Relaxed surfaces of MgNiSi2 (P21/m)

Miller indices refer to the conventional cell with roughly a = 3.7 Å, b = 3.7 Å, c = 8.9 Å, beta = 97.3°. A slab's termination, or an adsorbate's site, needn't be the most stable one. Unless it was free, the lattice is the bulk crystal's, which may come from another functional.

A (001) slab (4 Mg, 4 Ni and 8 Si atoms), relaxed in RPBE with the first 8 atoms held:
16
Lattice="3.6878 0 0 0 7.484 0 0 0 21.9428" pbc="T T F"
Si 0.922 1.48 6.028
Si 0.922 6.585 6.024
Si 2.766 2.344 7.204
Si 2.766 5.723 7.205
Mg 0.922 0.276 8.576
Mg 0.922 4.018 8.576
Ni 2.766 2.184 9.579
Ni 2.766 5.926 9.579
Si 2.766 0.311 11.001
Si 0.922 2.181 11.011
Si 2.766 4.053 10.981
Si 0.922 5.92 11.011
Ni 0.922 0.309 12.432
Ni 0.922 4.051 12.426
Mg 2.766 2.197 13.441
Mg 2.766 5.903 13.44

A (001) slab with H added as an adsorbate (1 H, 8 Mg, 8 Ni and 16 Si atoms), relaxed in RPBE with the first 16 atoms held:
33
Lattice="7.3756 0 0 0 7.484 0 0 0 21.9428" pbc="T T F"
Mg 2.766 2.199 5.952
Mg 6.454 2.199 5.952
Mg 2.766 5.92 5.952
Mg 6.454 5.92 5.952
Ni 0.922 0.318 6.967
Ni 4.61 0.318 6.967
Ni 0.922 4.06 6.966
Ni 4.61 4.06 6.966
Si 2.766 0.318 8.39
Si 6.454 0.318 8.39
Si 0.922 2.189 8.387
Si 4.61 2.189 8.387
Si 2.766 4.06 8.39
Si 6.454 4.06 8.39
Si 0.922 5.931 8.387
Si 4.61 5.931 8.387
Ni 2.773 2.174 9.798
Ni 6.447 2.174 9.798
Ni 2.753 5.947 9.83
Ni 6.467 5.947 9.83
Mg 0.922 0.344 10.823
Mg 4.61 0.301 10.79
Mg 0.922 4.037 10.812
Mg 4.61 4.02 10.837
Si 2.737 2.273 12.168
Si 6.483 2.273 12.168
Si 2.744 5.711 12.189
Si 6.476 5.711 12.189
Si 4.61 1.462 13.339
Si 4.61 6.586 13.305
Si 0.922 1.481 13.446
Si 0.922 6.524 13.463
H 0.922 6.016 14.877

A (001) slab with H added as an adsorbate (1 H, 8 Mg, 8 Ni and 16 Si atoms), relaxed in RPBE with the first 16 atoms held:
33
Lattice="7.3756 0 0 0 7.484 0 0 0 21.9428" pbc="T T F"
Si 0.922 1.48 6.028
Si 4.61 1.48 6.028
Si 0.922 6.585 6.024
Si 4.61 6.585 6.024
Si 2.766 2.344 7.204
Si 6.454 2.344 7.204
Si 2.766 5.723 7.205
Si 6.454 5.723 7.205
Mg 0.922 0.276 8.576
Mg 4.61 0.276 8.576
Mg 0.922 4.018 8.576
Mg 4.61 4.018 8.576
Ni 2.766 2.184 9.579
Ni 6.454 2.184 9.579
Ni 2.766 5.926 9.579
Ni 6.454 5.926 9.579
Si 2.752 0.309 11.012
Si 6.467 0.309 11.013
Si 0.922 2.177 11.019
Si 4.61 2.169 10.994
Si 2.766 4.051 10.975
Si 6.453 4.051 10.975
Si 0.922 5.942 11.01
Si 4.61 5.912 11.005
Ni 4.609 0.304 12.41
Ni 4.609 4.02 12.442
Ni 0.921 4.075 12.405
Ni 0.922 0.293 12.561
Mg 2.708 2.131 13.408
Mg 6.511 2.13 13.408
Mg 2.775 5.912 13.402
Mg 6.443 5.912 13.401
H 0.917 0.746 14.094
